Relaxed structures from a DFT study of gaseous Sn(iPr)(NMe2)2; name: bis(dimethylamido)(isopropyl)tin

They can include metastable forms and fragments. An ion may have rearranged or come apart. Learned potentials proposed many of the starting structures.

The neutral form of Sn(iPr)(NMe2)2 (7 C, 19 H, 2 N and 1 Sn atoms, doublet), relaxed in ωB97X-D3(BJ):
29
pbc="F F F"
Sn 0.729 -0.177 -0.753
C -1.547 -1.753 -2.058
C -0.752 -1.786 -0.754
C -1.647 -1.598 0.473
H -2.326 -2.536 -2.065
H -2.06 -0.784 -2.184
H -0.906 -1.911 -2.94
H -0.196 -2.735 -0.681
H -2.155 -0.621 0.437
H -2.426 -2.382 0.511
H -1.08 -1.641 1.415
C 1.888 -1.508 1.707
N 1.564 -0.231 1.105
C 2.471 0.821 1.519
H 2.93 -1.83 1.504
H 1.772 -1.462 2.808
H 1.215 -2.298 1.34
H 3.534 0.576 1.312
H 2.385 1.008 2.608
H 2.239 1.764 1.002
C -0.749 2.205 -1.893
N -0.418 1.512 -0.667
C -0.459 2.368 0.498
H -1.775 2.62 -1.843
H -0.066 3.051 -2.116
H -0.713 1.516 -2.754
H 0.254 3.218 0.446
H -1.471 2.804 0.615
H -0.237 1.789 1.407

The cation of Sn(iPr)(NMe2)2 (7 C, 19 H, 2 N and 1 Sn atoms, charge +1, singlet), relaxed in ωB97X-D3(BJ):
29
pbc="F F F"
Sn -0.076 0.143 -0.087
C 2.081 1.12 1.773
C 0.556 1.207 1.642
C -0.197 0.706 2.877
H 2.4 1.724 2.637
H 2.605 1.51 0.887
H 2.423 0.089 1.952
H 0.266 2.246 1.424
H 0.117 1.298 3.752
H 0.027 -0.349 3.098
H -1.288 0.813 2.78
C -0.774 0.421 -3.024
N -0.612 1.052 -1.718
C -0.925 2.479 -1.701
H -0.229 1.005 -3.785
H -1.836 0.375 -3.321
H -0.36 -0.595 -3.028
H -0.286 3.024 -2.416
H -1.979 2.653 -1.976
H -0.762 2.91 -0.701
C 0.584 -2.579 0.876
N -0.129 -1.798 -0.132
C -0.837 -2.605 -1.121
H 1.351 -3.218 0.406
H -0.114 -3.229 1.431
H 1.091 -1.924 1.6
H -1.469 -3.349 -0.608
H -0.133 -3.145 -1.778
H -1.495 -1.984 -1.742

The anion of Sn(iPr)(NMe2)2 (7 C, 19 H, 2 N and 1 Sn atoms, charge -1, singlet), relaxed in ωB97X-D3(BJ):
29
pbc="F F F"
Sn 0.383 -0.707 -0.897
C 2.071 -0.177 1.641
C 1.589 0.636 0.439
C 2.777 1.267 -0.29
H 2.699 0.419 2.338
H 2.688 -1.038 1.317
H 1.228 -0.591 2.217
H 0.905 1.432 0.79
H 3.442 0.488 -0.706
H 2.462 1.898 -1.139
H 3.401 1.901 0.376
C -2.277 0.298 -1.95
N -1.076 0.805 -1.334
C -0.597 1.972 -2.026
H -2.153 0.019 -3.027
H -3.101 1.047 -1.915
H -2.621 -0.603 -1.414
H -1.36 2.784 -2.036
H 0.298 2.377 -1.527
H -0.325 1.792 -3.098
C -1.575 -0.669 1.532
N -0.89 -1.509 0.59
C -0.7 -2.844 1.077
H -1.69 0.342 1.11
H -1.046 -0.575 2.514
H -2.594 -1.056 1.771
H -1.667 -3.356 1.297
H -0.168 -3.455 0.326
H -0.104 -2.898 2.023
